Relaxed structures from a DFT study of ZnMe2 adsorbed on fluorinated bixbyite In2O3(111), with 10.1 F per nm²

They can include metastable forms and reference structures, such as a clean host or a free molecule. Learned potentials proposed many of the starting structures, and made any amorphous part.

A slab (C2F18H6In48O63Zn), relaxed in r2SCAN+rVV10 with the first 40 atoms held:
138
Lattice="14.3236 0 0 -7.1618 12.4046 0 0 0 30" pbc="T T F"
O -0.072 6.263 5
O 1.769 9.211 5
O -1.705 9.331 5
O 3.417 6.011 5.369
O -3.668 6.436 5.37
O 0.243 12.359 5.369
O 10.505 0.03 5.508
O 8.788 2.981 5.468
O 1.933 3.287 5.507
O 5.347 3.3 5.468
O 7.343 6.12 5.468
O 9.039 9.083 5.508
In -0.003 8.268 5.784
In 6.966 1.944 5.857
In 9.152 5.06 5.857
In 5.36 5.396 5.857
In -1.804 5.543 5.966
In 3.259 8.071 5.965
In -1.462 11.191 5.966
In 10.611 2.016 6.104
In 3.6 2.203 6.105
In 1.517 5.307 6.093
In 7.268 8.181 6.105
In -3.327 8.433 6.094
In 1.802 11.065 6.093
In 0.326 2.225 6.333
In -5.4 11.005 6.333
In 5.066 11.575 6.333
O 1.904 0.682 6.372
O 12.775 1.308 6.37
O 6.798 10.41 6.373
O 5.116 0.781 6.595
O 11.085 4.04 6.595
O 5.277 7.579 6.595
O -0.346 4.232 6.854
O 3.665 9.989 6.854
O -3.326 10.585 6.854
O 1.596 7.308 7.069
O -1.633 7.364 7.07
O 0.03 10.133 7.069
O 7.243 2.193 7.923
O 5.44 5.066 7.94
O 8.758 5.133 7.917
O 10.541 1.803 8.213
O 3.437 2.389 8.211
O 7.491 8.148 8.267
O 1.898 4.92 8.361
O -3.956 8.302 8.38
O 1.977 11.604 8.355
O 0.316 1.991 8.497
O -5.61 11.154 8.487
O 5.314 11.665 8.468
In 5.358 1.298 8.733
In 10.514 4.023 8.745
In 2.058 0.85 8.849
In 12.584 1.336 8.774
In 5.625 7.092 8.796
In 6.879 10.184 8.821
In 7.162 4.082 8.935
In 0 4.184 8.985
In -3.571 10.296 8.966
In 3.562 10.314 8.974
In 8.729 1.143 9.105
In 3.768 4.314 9.112
In 1.744 6.99 9.12
In -2.117 7.362 9.133
In 0.25 10.475 9.141
In 8.984 6.906 9.244
O -1.932 3.359 9.531
O 5.203 9.045 9.542
O -3.228 12.343 9.479
O -0.301 6.329 9.589
O -1.584 9.462 9.562
O 6.837 0.108 9.671
O 10.803 5.872 9.656
O 3.803 6.494 9.735
O 1.828 9.048 9.723
O 5.47 3.117 9.886
O 8.908 3.238 9.97
O 7.114 5.907 9.991
O 12.771 0.911 10.887
O 1.825 0.885 10.974
O 7.195 10.461 10.959
O 3.727 10.77 11.044
O 0.169 4.037 11.123
O -3.833 10.2 11.104
O 9.071 0.791 11.171
O 3.277 4.199 11.194
F 1.655 6.489 11.319
O 8.924 7.422 11.434
O -2.139 7.462 11.518
O 0.178 10.56 11.507
In -1.593 2.932 11.658
F 5.825 7.365 11.674
In -1.708 9.46 11.723
In -3.623 12.26 11.673
In 0.121 0.049 11.827
In -0.451 6.173 11.756
In 5.334 9.489 11.761
In 7.105 0.194 11.864
In 4.902 3.087 11.943
In 3.742 6.379 11.91
In 1.992 9.561 11.911
O 5.199 1.066 12.028
F 7.009 3.518 12.039
In 10.916 0.157 12.088
In 9.111 2.833 12.052
In 7.396 5.926 12.054
In 8.761 9.435 12.127
F -2.208 4.895 12.177
O 3.595 8.392 12.443
In 1.67 3.778 12.545
F 0.209 8.184 12.519
O 11.033 2.182 12.625
O 9.148 4.838 12.703
F 5.344 5.13 12.67
In -3.763 6.61 12.656
F 0.084 2.044 12.924
F -2.112 11.069 12.945
F -5.442 11.504 12.991
F 5.573 11.617 12.962
F 3.139 2.492 13.245
F 6.937 9.154 13.178
F 2.412 11.263 13.232
F 7.881 1.505 13.338
F -4.092 8.771 13.422
F 0.216 5.119 13.451
F 2.799 5.347 13.495
F 7.503 6.311 14.088
Zn 8.714 4.814 14.63
C -3.11 6.303 14.7
H -2.195 6.883 14.84
H -2.893 5.253 14.895
H -3.851 6.693 15.4
H 8.011 3.112 16.328
H 9.775 3.246 16.283
C 8.844 3.811 16.253
H 8.812 4.488 17.107

A slab (C2F18H6In48O63Zn), relaxed in r2SCAN+rVV10 with the first 40 atoms held:
138
Lattice="14.3236 0 0 -7.1618 12.4046 0 0 0 30" pbc="T T F"
O -0.072 6.263 5
O 1.769 9.211 5
O -1.705 9.331 5
O 3.417 6.011 5.369
O -3.668 6.436 5.37
O 0.243 12.359 5.369
O 10.505 0.03 5.508
O 8.788 2.981 5.468
O 1.933 3.287 5.507
O 5.347 3.3 5.468
O 7.343 6.12 5.468
O 9.039 9.083 5.508
In -0.003 8.268 5.784
In 6.966 1.944 5.857
In 9.152 5.06 5.857
In 5.36 5.396 5.857
In -1.804 5.543 5.966
In 3.259 8.071 5.965
In -1.462 11.191 5.966
In 10.611 2.016 6.104
In 3.6 2.203 6.105
In 1.517 5.307 6.093
In 7.268 8.181 6.105
In -3.327 8.433 6.094
In 1.802 11.065 6.093
In 0.326 2.225 6.333
In -5.4 11.005 6.333
In 5.066 11.575 6.333
O 1.904 0.682 6.372
O 12.775 1.308 6.37
O 6.798 10.41 6.373
O 5.116 0.781 6.595
O 11.085 4.04 6.595
O 5.277 7.579 6.595
O -0.346 4.232 6.854
O 3.665 9.989 6.854
O -3.326 10.585 6.854
O 1.596 7.308 7.069
O -1.633 7.364 7.07
O 0.03 10.133 7.069
O 7.244 2.197 7.923
O 5.425 5.047 7.936
O 8.791 5.147 7.929
O 10.558 1.814 8.22
O 3.436 2.371 8.223
O 7.46 8.171 8.241
O 1.903 4.92 8.371
O -3.933 8.281 8.372
O 1.978 11.618 8.35
O 0.317 1.997 8.515
O -5.602 11.144 8.502
O 5.317 11.672 8.476
In 5.359 1.284 8.732
In 12.589 1.346 8.788
In 10.512 4.026 8.76
In 5.601 7.085 8.788
In 6.873 10.194 8.828
In 2.06 0.841 8.869
In 7.151 4.072 8.943
In 0.009 4.186 8.99
In -3.571 10.286 8.974
In 3.559 10.325 8.968
In 8.739 1.155 9.106
In 3.768 4.298 9.127
In 8.917 6.933 9.148
In 1.76 6.997 9.119
In -2.076 7.381 9.119
In 0.255 10.492 9.135
O 5.194 9.045 9.536
O -3.218 12.322 9.507
O -1.94 3.397 9.565
O -0.289 6.328 9.599
O -1.574 9.469 9.572
O 6.851 0.116 9.68
O 1.82 9.062 9.729
O 10.775 5.909 9.782
O 3.801 6.486 9.751
O 5.47 3.09 9.904
O 8.908 3.238 9.958
O 7.054 5.889 9.975
O 12.796 0.928 10.903
O 1.842 0.842 11.007
O 7.194 10.434 10.985
O 3.73 10.795 11.036
O -3.804 10.149 11.142
O 9.097 0.824 11.173
O 0.17 4.057 11.151
O 3.283 4.178 11.21
O 8.782 7.504 11.218
F 1.684 6.503 11.327
O -2.052 7.458 11.511
O 0.179 10.588 11.537
In -1.572 2.948 11.69
F 5.828 7.381 11.71
In -1.663 9.469 11.739
In 5.328 9.494 11.731
In -3.596 12.229 11.7
In 0.13 0.021 11.845
In -0.378 6.177 11.788
In 7.152 0.232 11.871
In 3.766 6.386 11.927
In 2.002 9.59 11.911
In 4.916 3.067 11.96
In 10.517 6.432 11.958
In 10.93 0.182 12.087
O 5.225 1.038 12.074
In 9.136 2.892 12.075
F 7.033 3.534 12.05
In 7.388 5.887 12.057
In 8.8 9.375 12.142
F -2.174 4.949 12.356
O 3.597 8.412 12.427
O 9.227 4.937 12.464
F 0.233 8.201 12.534
O 11.053 2.21 12.631
In 1.694 3.763 12.57
F 5.349 5.116 12.685
F 0.116 2.045 12.936
F -2.182 11 13.022
F -5.423 11.411 13.016
F 5.577 11.622 12.976
F 6.96 9.203 13.249
F 2.431 11.288 13.235
F 7.935 1.542 13.345
F 3.163 2.476 13.27
F -4.105 8.215 13.281
F 0.27 5.12 13.486
F 2.828 5.347 13.506
F 7.463 6.605 13.959
H 4.282 8.56 14.879
H 4.585 6.791 14.995
Zn 6.741 8.052 15.183
C 4.802 7.773 15.429
H 9.19 8.503 15.66
C 8.284 8.872 16.139
H 8.195 9.954 16.053
H 4.5 7.786 16.474
H 8.226 8.559 17.18

A slab (C2F18H6In48O63Zn), relaxed in r2SCAN+rVV10 with the first 40 atoms held:
138
Lattice="14.3236 0 0 -7.1618 12.4046 0 0 0 30" pbc="T T F"
O -0.072 6.263 5
O 1.769 9.211 5
O -1.705 9.331 5
O 3.417 6.011 5.369
O -3.668 6.436 5.37
O 0.243 12.359 5.369
O 10.505 0.03 5.508
O 8.788 2.981 5.468
O 1.933 3.287 5.507
O 5.347 3.3 5.468
O 7.343 6.12 5.468
O 9.039 9.083 5.508
In -0.003 8.268 5.784
In 6.966 1.944 5.857
In 9.152 5.06 5.857
In 5.36 5.396 5.857
In -1.804 5.543 5.966
In 3.259 8.071 5.965
In -1.462 11.191 5.966
In 10.611 2.016 6.104
In 3.6 2.203 6.105
In 1.517 5.307 6.093
In 7.268 8.181 6.105
In -3.327 8.433 6.094
In 1.802 11.065 6.093
In 0.326 2.225 6.333
In -5.4 11.005 6.333
In 5.066 11.575 6.333
O 1.904 0.682 6.372
O 12.775 1.308 6.37
O 6.798 10.41 6.373
O 5.116 0.781 6.595
O 11.085 4.04 6.595
O 5.277 7.579 6.595
O -0.346 4.232 6.854
O 3.665 9.989 6.854
O -3.326 10.585 6.854
O 1.596 7.308 7.069
O -1.633 7.364 7.07
O 0.03 10.133 7.069
O 7.243 2.193 7.923
O 5.44 5.066 7.94
O 8.758 5.133 7.917
O 10.541 1.802 8.213
O 3.437 2.389 8.211
O 7.491 8.148 8.267
O 1.898 4.92 8.361
O -3.956 8.302 8.38
O 1.977 11.604 8.355
O 0.316 1.991 8.497
O -5.61 11.154 8.487
O 5.314 11.664 8.468
In 5.358 1.298 8.733
In 10.514 4.023 8.745
In 2.058 0.85 8.849
In 12.584 1.336 8.775
In 5.625 7.092 8.795
In 6.879 10.184 8.821
In 7.162 4.081 8.934
In 0 4.184 8.985
In -3.571 10.295 8.966
In 3.562 10.314 8.974
In 8.729 1.142 9.105
In 3.768 4.314 9.112
In 1.744 6.99 9.12
In -2.117 7.362 9.133
In 0.25 10.475 9.142
In 8.984 6.906 9.244
O -1.933 3.359 9.532
O 5.203 9.045 9.542
O -3.228 12.343 9.479
O -0.301 6.329 9.589
O -1.584 9.462 9.562
O 6.837 0.108 9.671
O 10.803 5.872 9.656
O 3.803 6.494 9.735
O 1.828 9.048 9.723
O 5.47 3.117 9.886
O 8.907 3.238 9.969
O 7.114 5.907 9.99
O 12.772 0.911 10.887
O 1.825 0.885 10.974
O 7.195 10.461 10.959
O 3.728 10.769 11.044
O 0.169 4.037 11.123
O -3.833 10.2 11.104
O 9.071 0.79 11.171
O 3.277 4.199 11.194
F 1.655 6.489 11.319
O 8.923 7.422 11.434
O -2.139 7.462 11.519
O 0.178 10.56 11.507
In -1.592 2.932 11.658
F 5.825 7.365 11.675
In -1.709 9.46 11.724
In -3.623 12.26 11.673
In 0.122 0.049 11.827
In -0.451 6.173 11.757
In 5.334 9.489 11.761
In 7.105 0.194 11.864
In 4.902 3.087 11.942
In 3.741 6.379 11.91
In 1.992 9.561 11.911
O 5.2 1.065 12.027
F 7.009 3.517 12.039
In 10.916 0.157 12.088
In 9.111 2.833 12.051
In 7.396 5.926 12.054
In 8.762 9.435 12.127
F -2.207 4.895 12.178
O 3.595 8.392 12.444
In 1.67 3.778 12.545
F 0.209 8.183 12.519
O 11.033 2.181 12.625
O 9.148 4.838 12.7
F 5.344 5.129 12.67
In -3.763 6.609 12.655
F 0.084 2.044 12.924
F -2.112 11.069 12.945
F -5.442 11.504 12.991
F 5.573 11.617 12.961
F 3.139 2.492 13.245
F 6.938 9.154 13.178
F 2.413 11.263 13.232
F 7.883 1.504 13.337
F -4.089 8.772 13.421
F 0.216 5.119 13.451
F 2.799 5.347 13.495
F 7.503 6.306 14.09
Zn 8.712 4.81 14.629
C -3.118 6.303 14.703
H -2.202 6.88 14.845
H -2.906 5.253 14.901
H -3.861 6.697 15.399
H 9.595 2.988 16.119
C 8.857 3.782 16.235
H 7.895 3.331 16.48
H 9.161 4.429 17.058

A slab (C2F18H6In48O63Zn), relaxed in r2SCAN+rVV10 with the first 40 atoms held:
138
Lattice="14.3236 0 0 -7.1618 12.4046 0 0 0 30" pbc="T T F"
O -0.072 6.263 5
O 1.769 9.211 5
O -1.705 9.331 5
O 3.417 6.011 5.369
O -3.668 6.436 5.37
O 0.243 12.359 5.369
O 10.505 0.03 5.508
O 8.788 2.981 5.468
O 1.933 3.287 5.507
O 5.347 3.3 5.468
O 7.343 6.12 5.468
O 9.039 9.083 5.508
In -0.003 8.268 5.784
In 6.966 1.944 5.857
In 9.152 5.06 5.857
In 5.36 5.396 5.857
In -1.804 5.543 5.966
In 3.259 8.071 5.965
In -1.462 11.191 5.966
In 10.611 2.016 6.104
In 3.6 2.203 6.105
In 1.517 5.307 6.093
In 7.268 8.181 6.105
In -3.327 8.433 6.094
In 1.802 11.065 6.093
In 0.326 2.225 6.333
In -5.4 11.005 6.333
In 5.066 11.575 6.333
O 1.904 0.682 6.372
O 12.775 1.308 6.37
O 6.798 10.41 6.373
O 5.116 0.781 6.595
O 11.085 4.04 6.595
O 5.277 7.579 6.595
O -0.346 4.232 6.854
O 3.665 9.989 6.854
O -3.326 10.585 6.854
O 1.596 7.308 7.069
O -1.633 7.364 7.07
O 0.03 10.133 7.069
O 7.244 2.197 7.923
O 5.425 5.047 7.936
O 8.791 5.147 7.929
O 10.558 1.814 8.22
O 3.436 2.371 8.223
O 7.46 8.171 8.241
O 1.978 11.617 8.35
O 1.903 4.92 8.371
O -3.933 8.281 8.371
O 0.317 1.997 8.515
O -5.602 11.144 8.502
O 5.317 11.672 8.475
In 5.359 1.284 8.732
In 12.589 1.346 8.787
In 10.512 4.026 8.76
In 5.601 7.085 8.788
In 6.873 10.194 8.828
In 2.06 0.841 8.869
In 7.151 4.072 8.943
In 0.01 4.186 8.99
In -3.571 10.286 8.974
In 3.559 10.325 8.968
In 8.739 1.155 9.105
In 3.768 4.298 9.127
In 8.918 6.934 9.148
In 1.76 6.997 9.119
In -2.076 7.381 9.119
In 0.255 10.492 9.135
O 5.194 9.044 9.536
O -3.218 12.322 9.507
O -1.94 3.397 9.564
O -0.289 6.328 9.599
O -1.575 9.469 9.572
O 6.851 0.116 9.68
O 1.82 9.062 9.728
O 10.775 5.909 9.782
O 3.801 6.486 9.752
O 5.47 3.09 9.904
O 8.907 3.238 9.958
O 7.054 5.889 9.975
O 12.796 0.928 10.902
O 1.842 0.842 11.007
O 7.194 10.434 10.984
O 3.73 10.795 11.036
O -3.805 10.149 11.142
O 9.097 0.823 11.172
O 0.17 4.057 11.151
O 3.284 4.178 11.211
O 8.782 7.505 11.217
F 1.684 6.503 11.327
O -2.051 7.458 11.51
O 0.179 10.588 11.537
In -1.572 2.948 11.689
F 5.827 7.38 11.711
In -1.664 9.469 11.739
In 5.328 9.494 11.731
In -3.597 12.229 11.7
In 0.13 0.021 11.846
In -0.378 6.177 11.788
In 7.152 0.232 11.87
In 3.766 6.386 11.929
In 2.002 9.59 11.91
In 4.916 3.067 11.96
F 7.033 3.534 12.049
In 10.517 6.433 11.958
In 10.93 0.182 12.087
O 5.225 1.038 12.074
In 9.136 2.891 12.074
In 7.389 5.887 12.056
In 8.799 9.374 12.143
F -2.174 4.949 12.356
O 3.597 8.412 12.427
O 9.228 4.936 12.461
F 0.233 8.201 12.534
O 11.053 2.209 12.631
In 1.694 3.763 12.571
F 5.35 5.116 12.688
F 0.116 2.045 12.936
F -2.182 11 13.022
F -5.423 11.411 13.016
F 5.577 11.624 12.976
F 6.957 9.203 13.248
F 2.429 11.289 13.235
F 7.934 1.542 13.344
F 3.164 2.476 13.27
F -4.104 8.216 13.28
F 0.27 5.12 13.486
F 2.828 5.346 13.507
F 7.475 6.608 13.956
H 4.273 8.496 14.863
H 4.618 6.736 14.99
Zn 6.74 8.047 15.185
C 4.807 7.725 15.421
H 9.185 8.535 15.655
H 8.168 9.973 16.043
C 8.274 8.893 16.133
H 4.496 7.735 16.463
H 8.223 8.585 17.176

A slab (C2F18H6In48O63Zn), relaxed in r2SCAN+rVV10 with the first 40 atoms held:
138
Lattice="14.3236 0 0 -7.1618 12.4046 0 0 0 30" pbc="T T F"
O -0.072 6.263 5
O 1.769 9.211 5
O -1.705 9.331 5
O 3.417 6.011 5.369
O -3.668 6.436 5.37
O 0.243 12.359 5.369
O 10.505 0.03 5.508
O 8.788 2.981 5.468
O 1.933 3.287 5.507
O 5.347 3.3 5.468
O 7.343 6.12 5.468
O 9.039 9.083 5.508
In -0.003 8.268 5.784
In 6.966 1.944 5.857
In 9.152 5.06 5.857
In 5.36 5.396 5.857
In -1.804 5.543 5.966
In 3.259 8.071 5.965
In -1.462 11.191 5.966
In 10.611 2.016 6.104
In 3.6 2.203 6.105
In 1.517 5.307 6.093
In 7.268 8.181 6.105
In -3.327 8.433 6.094
In 1.802 11.065 6.093
In 0.326 2.225 6.333
In -5.4 11.005 6.333
In 5.066 11.575 6.333
O 1.904 0.682 6.372
O 12.775 1.308 6.37
O 6.798 10.41 6.373
O 5.116 0.781 6.595
O 11.085 4.04 6.595
O 5.277 7.579 6.595
O -0.346 4.232 6.854
O 3.665 9.989 6.854
O -3.326 10.585 6.854
O 1.596 7.308 7.069
O -1.633 7.364 7.07
O 0.03 10.133 7.069
O 7.249 2.21 7.935
O 5.435 5.056 7.954
O 8.799 5.162 7.955
O 10.552 1.812 8.227
O 3.44 2.372 8.227
O 7.461 8.175 8.257
O 1.89 4.931 8.406
O -3.935 8.281 8.4
O 1.975 11.603 8.38
O 0.311 2.001 8.528
O -5.592 11.147 8.512
O 5.296 11.661 8.492
In 5.361 1.286 8.723
In 10.514 4.012 8.745
In 12.586 1.343 8.776
In 5.601 7.093 8.764
In 6.873 10.206 8.784
In 2.061 0.847 8.867
In 7.16 4.084 8.965
In -0.004 4.184 9.002
In -3.565 10.296 8.97
In 3.554 10.313 8.966
In 8.737 1.155 9.109
In 3.768 4.288 9.109
In 1.731 7 9.118
In -2.069 7.388 9.092
In 0.235 10.495 9.131
In 8.917 6.947 9.174
O -3.213 12.322 9.53
O -1.946 3.392 9.583
O 5.202 9.045 9.564
O -1.576 9.434 9.61
O 6.847 0.119 9.687
O -0.315 6.356 9.673
O 3.797 6.515 9.75
O 10.813 5.907 9.791
O 1.811 9.055 9.778
O 5.473 3.095 9.916
O 8.92 3.247 9.992
O 7.059 5.92 10.022
O 12.769 0.899 10.908
O 1.854 0.891 11.014
O 7.213 10.465 10.964
O 3.704 10.7 11.097
O 9.103 0.785 11.181
O 0.166 4.069 11.178
O 3.291 4.178 11.216
O -3.799 10.141 11.161
O 8.861 7.487 11.315
F 1.705 6.538 11.352
O 0.121 10.605 11.571
In -1.579 2.924 11.691
In 5.387 9.542 11.697
In -3.605 12.244 11.718
In 0.14 0.067 11.841
F 5.738 7.402 11.776
O -2.085 7.467 11.813
In -1.697 9.494 11.768
In 7.136 0.252 11.872
In -0.368 6.194 11.852
In 3.78 6.276 11.857
In 10.555 6.276 11.892
In 1.935 9.61 11.903
In 4.926 3.052 11.968
In 10.925 0.156 12.097
O 5.22 1.034 12.12
In 9.137 2.865 12.101
F 7.04 3.519 12.072
In 7.393 5.895 12.096
In 8.768 9.44 12.079
F -2.155 4.89 12.412
In 1.689 3.748 12.58
O 9.203 4.917 12.556
F 0.337 8.218 12.603
O 11.05 2.182 12.656
F 5.373 5.106 12.718
O 3.545 8.367 12.692
F 0.101 2.04 12.963
F -5.454 11.465 13.015
F 5.566 11.58 12.968
F -2.262 10.992 13.086
F 3.175 2.513 13.311
F 6.883 9.21 13.263
F 2.443 11.217 13.285
F 7.956 1.521 13.37
F 0.306 5.127 13.534
F 2.847 5.386 13.509
F -4.883 8.53 13.835
F 7.323 6.621 14.025
C 3.63 8.319 14.155
H 4.562 7.822 14.433
H 2.787 7.751 14.545
H 3.622 9.337 14.545
Zn 7.799 8.244 14.987
C 7.411 8.912 16.743
H 6.865 9.854 16.667
H 6.804 8.205 17.309
H 8.332 9.096 17.296

A slab (C2F18H6In48O63Zn), relaxed in r2SCAN+rVV10 with the first 40 atoms held:
138
Lattice="14.3236 0 0 -7.1618 12.4046 0 0 0 30" pbc="T T F"
O -0.072 6.263 5
O 1.769 9.211 5
O -1.705 9.331 5
O 3.417 6.011 5.369
O -3.668 6.436 5.37
O 0.243 12.359 5.369
O 10.505 0.03 5.508
O 8.788 2.981 5.468
O 1.933 3.287 5.507
O 5.347 3.3 5.468
O 7.343 6.12 5.468
O 9.039 9.083 5.508
In -0.003 8.268 5.784
In 6.966 1.944 5.857
In 9.152 5.06 5.857
In 5.36 5.396 5.857
In -1.804 5.543 5.966
In 3.259 8.071 5.965
In -1.462 11.191 5.966
In 10.611 2.016 6.104
In 3.6 2.203 6.105
In 1.517 5.307 6.093
In 7.268 8.181 6.105
In -3.327 8.433 6.094
In 1.802 11.065 6.093
In 0.326 2.225 6.333
In -5.4 11.005 6.333
In 5.066 11.575 6.333
O 1.904 0.682 6.372
O 12.775 1.308 6.37
O 6.798 10.41 6.373
O 5.116 0.781 6.595
O 11.085 4.04 6.595
O 5.277 7.579 6.595
O -0.346 4.232 6.854
O 3.665 9.989 6.854
O -3.326 10.585 6.854
O 1.596 7.308 7.069
O -1.633 7.364 7.07
O 0.03 10.133 7.069
O 7.243 2.193 7.923
O 5.44 5.066 7.94
O 8.758 5.133 7.917
O 10.541 1.803 8.213
O 3.437 2.389 8.211
O 7.491 8.148 8.267
O 1.898 4.92 8.361
O -3.956 8.302 8.38
O 1.977 11.604 8.355
O 0.316 1.991 8.497
O -5.61 11.154 8.487
O 5.314 11.665 8.468
In 5.358 1.298 8.733
In 10.514 4.023 8.745
In 2.058 0.85 8.849
In 12.584 1.336 8.774
In 5.625 7.092 8.796
In 6.879 10.184 8.821
In 7.162 4.081 8.935
In 0 4.184 8.985
In -3.571 10.295 8.966
In 3.561 10.314 8.974
In 8.729 1.143 9.105
In 3.768 4.314 9.112
In 1.744 6.99 9.12
In -2.117 7.362 9.133
In 0.25 10.475 9.142
In 8.984 6.906 9.244
O -1.932 3.359 9.531
O 5.203 9.045 9.542
O -3.228 12.343 9.479
O -0.302 6.329 9.589
O -1.584 9.461 9.562
O 6.837 0.108 9.671
O 10.803 5.872 9.656
O 3.803 6.494 9.735
O 1.828 9.048 9.723
O 5.47 3.117 9.886
O 8.907 3.238 9.97
O 7.114 5.907 9.99
O 12.772 0.911 10.887
O 1.825 0.885 10.975
O 7.195 10.461 10.959
O 3.727 10.77 11.043
O 0.169 4.037 11.123
O -3.833 10.199 11.104
O 9.07 0.79 11.171
O 3.277 4.199 11.195
F 1.655 6.489 11.319
O 8.924 7.421 11.434
O -2.14 7.462 11.52
O 0.178 10.56 11.507
In -1.593 2.932 11.658
F 5.824 7.365 11.674
In -1.708 9.46 11.724
In -3.623 12.26 11.673
In 0.121 0.049 11.827
In -0.451 6.173 11.757
In 5.334 9.489 11.761
In 7.105 0.194 11.864
In 4.902 3.087 11.943
In 3.741 6.379 11.91
In 1.992 9.561 11.911
O 5.199 1.065 12.027
F 7.008 3.518 12.038
In 10.916 0.157 12.088
In 9.111 2.833 12.052
In 7.395 5.926 12.054
In 8.761 9.435 12.127
F -2.208 4.894 12.178
O 3.595 8.392 12.444
In 1.67 3.778 12.545
F 0.209 8.184 12.519
O 11.033 2.181 12.625
O 9.146 4.838 12.705
F 5.344 5.13 12.67
In -3.763 6.61 12.657
F 0.084 2.044 12.924
F -2.112 11.069 12.945
F -5.442 11.504 12.99
F 5.573 11.617 12.961
F 3.139 2.492 13.245
F 6.937 9.154 13.178
F 2.412 11.264 13.232
F 7.881 1.505 13.337
F -4.092 8.771 13.422
F 0.216 5.119 13.451
F 2.799 5.347 13.495
F 7.502 6.313 14.087
Zn 8.706 4.812 14.631
C -3.117 6.302 14.703
H -2.2 6.879 14.845
H -2.905 5.252 14.902
H -3.859 6.697 15.399
H 9.618 3.062 16.19
C 8.823 3.806 16.252
H 7.88 3.294 16.442
H 9.033 4.478 17.086

A slab (C2F18H6In48O63Zn), relaxed in r2SCAN+rVV10 with the first 40 atoms held:
138
Lattice="14.3236 0 0 -7.1618 12.4046 0 0 0 30" pbc="T T F"
O -0.072 6.263 5
O 1.769 9.211 5
O -1.705 9.331 5
O 3.417 6.011 5.369
O -3.668 6.436 5.37
O 0.243 12.359 5.369
O 10.505 0.03 5.508
O 8.788 2.981 5.468
O 1.933 3.287 5.507
O 5.347 3.3 5.468
O 7.343 6.12 5.468
O 9.039 9.083 5.508
In -0.003 8.268 5.784
In 6.966 1.944 5.857
In 9.152 5.06 5.857
In 5.36 5.396 5.857
In -1.804 5.543 5.966
In 3.259 8.071 5.965
In -1.462 11.191 5.966
In 10.611 2.016 6.104
In 3.6 2.203 6.105
In 1.517 5.307 6.093
In 7.268 8.181 6.105
In -3.327 8.433 6.094
In 1.802 11.065 6.093
In 0.326 2.225 6.333
In -5.4 11.005 6.333
In 5.066 11.575 6.333
O 1.904 0.682 6.372
O 12.775 1.308 6.37
O 6.798 10.41 6.373
O 5.116 0.781 6.595
O 11.085 4.04 6.595
O 5.277 7.579 6.595
O -0.346 4.232 6.854
O 3.665 9.989 6.854
O -3.326 10.585 6.854
O 1.596 7.308 7.069
O -1.633 7.364 7.07
O 0.03 10.133 7.069
O 7.244 2.197 7.923
O 5.424 5.046 7.936
O 8.791 5.147 7.929
O 10.558 1.814 8.22
O 3.436 2.371 8.223
O 7.46 8.171 8.241
O 1.978 11.617 8.35
O 1.903 4.92 8.371
O -3.933 8.281 8.371
O 0.317 1.997 8.515
O -5.602 11.144 8.502
O 5.317 11.672 8.475
In 5.359 1.284 8.732
In 12.589 1.346 8.787
In 10.512 4.026 8.76
In 5.601 7.085 8.788
In 6.873 10.194 8.828
In 2.06 0.841 8.869
In 7.151 4.072 8.942
In 0.01 4.186 8.99
In -3.572 10.285 8.974
In 3.559 10.325 8.968
In 8.739 1.155 9.105
In 3.768 4.298 9.127
In 8.917 6.933 9.148
In 1.76 6.997 9.119
In -2.076 7.381 9.119
In 0.255 10.492 9.135
O 5.194 9.044 9.536
O -3.218 12.322 9.507
O -1.94 3.397 9.564
O -0.289 6.328 9.599
O -1.575 9.469 9.572
O 6.851 0.116 9.68
O 1.82 9.061 9.728
O 10.775 5.909 9.781
O 3.801 6.485 9.752
O 5.47 3.089 9.904
O 8.907 3.237 9.957
O 7.054 5.888 9.974
O 12.796 0.928 10.902
O 1.842 0.842 11.007
O 7.194 10.434 10.984
O 3.73 10.795 11.036
O -3.805 10.149 11.143
O 9.097 0.823 11.172
O 0.17 4.057 11.151
O 3.284 4.178 11.211
O 8.782 7.505 11.217
F 1.684 6.503 11.327
O -2.051 7.458 11.511
O 0.179 10.588 11.537
In -1.572 2.948 11.689
F 5.827 7.379 11.71
In -1.664 9.469 11.739
In 5.328 9.493 11.731
In -3.597 12.229 11.7
In 0.13 0.021 11.845
In -0.378 6.177 11.788
In 7.152 0.232 11.87
In 3.765 6.385 11.929
In 2.002 9.59 11.91
In 4.916 3.066 11.96
F 7.033 3.534 12.05
In 10.517 6.433 11.958
In 10.93 0.182 12.087
O 5.225 1.038 12.074
In 9.136 2.891 12.074
In 7.389 5.887 12.056
In 8.798 9.374 12.143
F -2.174 4.949 12.355
O 3.597 8.411 12.426
O 9.228 4.936 12.461
F 0.234 8.201 12.534
O 11.053 2.209 12.631
In 1.693 3.762 12.57
F 5.35 5.115 12.687
F 0.116 2.045 12.936
F -2.183 10.999 13.022
F -5.424 11.411 13.016
F 5.577 11.624 12.976
F 6.955 9.203 13.247
F 2.429 11.288 13.234
F 7.935 1.542 13.344
F 3.163 2.475 13.269
F -4.104 8.216 13.28
F 0.27 5.119 13.485
F 2.828 5.344 13.506
F 7.477 6.609 13.955
H 4.265 8.482 14.859
H 4.621 6.723 14.977
Zn 6.734 8.044 15.185
C 4.803 7.711 15.414
H 9.178 8.536 15.656
H 8.161 9.976 16.033
C 8.265 8.897 16.13
H 4.489 7.713 16.455
H 8.213 8.596 17.175
